Relaxed surfaces of Sr9Te6Bi2 (P-3m1)

Miller indices refer to the conventional cell with roughly a = 4.9 Å, c = 31.3 Å. A slab's termination, or an adsorbate's site, needn't be the most stable one. Unless it was free, the lattice is the bulk crystal's, which may come from another functional.

A (0001) slab (2 Bi, 9 Sr and 6 Te atoms), relaxed in r2SCAN+rVV10:
17
Lattice="4.9074 0 0 -2.4537 4.25 0 0 0 44.2583" pbc="T T F"
Sr 0 2.833 7.65
Bi 2.454 1.417 9.04
Sr 0 0 11.031
Te 0 2.833 12.881
Sr 2.454 1.417 14.732
Te 0 0 16.581
Sr 0 2.833 18.43
Te 2.454 1.417 20.28
Sr 0 0 22.129
Te 0 2.833 23.979
Sr 2.454 1.417 25.828
Te 0 0 27.678
Sr 0 2.833 29.527
Te 2.454 1.417 31.377
Sr 0 0 33.227
Bi 0 2.833 35.219
Sr 2.454 1.417 36.608
